Relaxed structures from a DFT study of In on Si's site next to a vacancy of Si in Si (Fd-3m)

They can include metastable forms, forms that only their symmetry keeps from distorting, and reference structures, such as a clean host or a free molecule. Many lattices were held, and may come from another functional. Learned potentials proposed many of the starting structures, and made any amorphous part.

A supercell with the defect (1 In and 214 Si atoms, charge -1), relaxed in HSE06:
215
Lattice="16.3327 0 0 0 0 16.3327 0 -16.3327 0" pbc="T T T"
Si 0.645 -15.735 0.607
Si 3.32 -2.077 0.607
Si 6.093 -15.672 0.657
Si 11.571 -15.656 0.676
Si 3.383 -12.962 0.657
Si 8.835 -12.94 0.673
Si 14.29 -12.939 0.675
Si 0.678 -10.212 0.676
Si 6.115 -10.22 0.673
Si 11.562 -10.216 0.681
Si 3.399 -7.484 0.676
Si 8.839 -7.493 0.681
Si 14.279 -7.508 0.703
Si 0.671 -4.798 0.7
Si 6.115 -4.765 0.675
Si 11.546 -4.776 0.703
Si 14.257 -2.051 0.7
Si 8.843 -2.044 0.676
Si 4.754 -14.301 2.029
Si 10.202 -14.297 2.034
Si 15.652 -14.333 2.002
Si 2.037 -11.587 2.025
Si 7.481 -11.574 2.038
Si 12.93 -11.576 2.041
Si 4.758 -8.852 2.034
Si 10.205 -8.849 2.046
Si 7.479 -6.125 2.041
Si 4.722 -3.402 2.002
Si 15.64 -3.414 2.044
Si 2.023 -0.699 2.013
Si 7.468 -0.685 2.025
Si 15.65 -8.862 2.054
Si 2.038 -6.141 2.058
Si 12.921 -6.133 2.054
Si 10.193 -3.404 2.054
Si 12.913 -0.684 2.058
Si 3.389 -15.666 3.38
Si 8.836 -15.659 3.391
Si 14.288 -15.655 3.399
Si 0.672 -12.952 3.378
Si 6.118 -12.937 3.393
Si 11.564 -12.935 3.4
Si 3.396 -10.219 3.391
Si 8.843 -10.212 3.403
Si 14.286 -10.217 3.411
Si 0.676 -7.499 3.414
Si 6.12 -7.491 3.4
Si 11.564 -7.491 3.416
Si 3.399 -4.766 3.399
Si 8.838 -4.769 3.411
Si 14.285 -4.77 3.412
Si 6.103 -2.05 3.378
Si 0.673 -2.049 3.397
Si 11.556 -2.046 3.414
Si 2.04 -14.296 4.747
Si 4.759 -0.683 4.747
Si 7.485 -14.291 4.756
Si 12.931 -14.289 4.764
Si 4.763 -11.57 4.756
Si 10.209 -11.569 4.765
Si 15.655 -11.576 4.759
Si 2.044 -8.856 4.765
Si 7.486 -8.846 4.765
Si 12.933 -8.847 4.776
Si 4.765 -6.124 4.764
Si 10.208 -6.122 4.776
Si 15.651 -6.128 4.771
Si 2.04 -3.403 4.761
Si 7.478 -3.399 4.758
Si 12.927 -3.404 4.771
Si 10.199 -0.679 4.765
Si 15.652 -0.682 4.761
Si 6.125 -15.655 6.112
Si 11.567 -15.653 6.125
Si 0.682 -15.649 6.117
Si 3.4 -12.93 6.112
Si 8.847 -12.931 6.123
Si 14.289 -12.921 6.124
Si 0.677 -10.2 6.13
Si 6.124 -10.208 6.123
Si 11.57 -10.207 6.133
Si 3.402 -7.488 6.125
Si 8.848 -7.485 6.133
Si 14.293 -7.481 6.142
Si 0.681 -4.762 6.127
Si 6.134 -4.766 6.124
Si 11.574 -4.761 6.142
Si 3.406 -2.04 6.117
Si 8.854 -2.045 6.13
Si 14.293 -2.041 6.127
Si 4.769 -14.286 7.472
Si 10.213 -14.286 7.489
Si 15.656 -14.278 7.475
Si 2.047 -11.56 7.477
Si 7.49 -11.565 7.486
Si 12.937 -11.558 7.497
Si 4.769 -8.842 7.489
Si 10.215 -8.84 7.496
Si 15.661 -8.825 7.511
Si 2.045 -6.121 7.489
Si 7.497 -6.118 7.497
Si 12.944 -6.111 7.509
Si 4.777 -3.398 7.475
Si 10.23 -3.394 7.511
Si 15.66 -3.395 7.492
Si 2.048 -0.674 7.477
Si 7.495 -0.675 7.477
Si 12.933 -0.678 7.489
Si 8.854 -15.652 8.848
Si 3.411 -15.643 8.834
Si 14.294 -15.635 8.831
Si 0.682 -12.915 8.835
Si 6.127 -12.927 8.843
Si 3.403 -10.201 8.848
Si 3.42 -4.76 8.831
Si 0.692 -2.03 8.845
Si 6.14 -2.04 8.835
Si 11.575 -12.924 8.854
Si 8.852 -10.203 8.851
Si 14.296 -10.19 8.864
Si 6.131 -7.48 8.854
Si 11.579 -7.476 8.86
Si 0.681 -7.444 8.887
Si 8.864 -4.759 8.864
Si 14.31 -4.745 8.876
Si 11.611 -2.042 8.887
Si 2.054 -14.268 10.185
Si 7.494 -14.284 10.207
Si 12.934 -14.293 10.212
Si 4.771 -11.561 10.207
Si 10.218 -11.557 10.215
Si 15.655 -11.565 10.213
Si 2.043 -8.838 10.214
Si 7.498 -8.837 10.215
Si 12.95 -8.815 10.231
Si 4.762 -6.121 10.212
Si 10.24 -6.105 10.231
Si 2.076 -3.393 10.188
Si 7.49 -3.4 10.213
Si 4.786 -0.669 10.185
Si 10.217 -0.679 10.214
Si 15.661 -0.646 10.188
Si 15.688 -6.042 10.282
Si 13.013 -3.366 10.282
Si 0.706 -15.64 11.537
Si 3.415 -2.016 11.537
Si 11.571 -15.652 11.577
Si 6.13 -15.648 11.562
Si 3.407 -12.925 11.562
Si 8.854 -12.923 11.569
Si 14.299 -12.936 11.574
Si 0.681 -10.201 11.575
Si 6.132 -10.201 11.569
Si 11.583 -10.192 11.576
Si 3.403 -7.484 11.577
Si 8.863 -7.472 11.576
Si 14.312 -7.44 11.596
Si 6.119 -4.756 11.574
Si 0.732 -4.651 11.642
Si 11.615 -4.742 11.596
Si 8.854 -2.041 11.575
Si 14.404 -1.99 11.642
Si 4.725 -14.33 12.922
Si 10.208 -14.29 12.931
Si 15.659 -14.313 12.922
Si 2.04 -11.572 12.928
Si 7.481 -11.574 12.93
Si 12.935 -11.569 12.932
Si 4.765 -8.847 12.931
Si 10.231 -8.824 12.942
Si 15.657 -8.834 12.939
Si 2.045 -6.113 12.925
Si 7.486 -6.119 12.932
Si 4.742 -3.396 12.922
Si 10.221 -3.398 12.939
Si 1.927 -0.795 12.877
Si 7.483 -0.683 12.929
Si 12.942 -0.677 12.925
Si 13.016 -6.039 12.982
In -0.001 -2.723 13.608
Si 3.317 -15.738 14.239
Si 8.847 -15.657 14.29
Si 14.289 -15.664 14.297
Si 6.102 -12.953 14.279
Si 0.676 -12.943 14.283
Si 11.568 -12.93 14.291
Si 3.398 -10.208 14.289
Si 8.852 -10.203 14.291
Si 14.293 -10.205 14.293
Si 0.674 -7.464 14.299
Si 6.125 -7.487 14.29
Si 11.608 -7.447 14.299
Si 3.39 -4.766 14.297
Si 8.85 -4.762 14.293
Si 14.405 -4.649 14.344
Si 6.112 -2.046 14.282
Si 11.591 -2.048 14.299
Si 2.021 -14.337 15.625
Si 7.47 -14.305 15.645
Si 12.93 -14.293 15.644
Si 4.75 -11.585 15.645
Si 15.652 -11.576 15.647
Si 2.034 -8.841 15.647
Si 4.761 -6.124 15.644
Si 1.928 -3.453 15.58
Si 7.479 -3.403 15.647
Si 15.602 -0.794 15.58
Si 4.718 -0.702 15.625
Si 10.214 -0.688 15.647
Si 10.201 -11.576 15.652
Si 7.479 -8.854 15.652
Si 12.926 -8.852 15.659
Si 10.203 -6.129 15.659
Si 15.627 -6.137 15.684
Si 12.918 -3.428 15.684
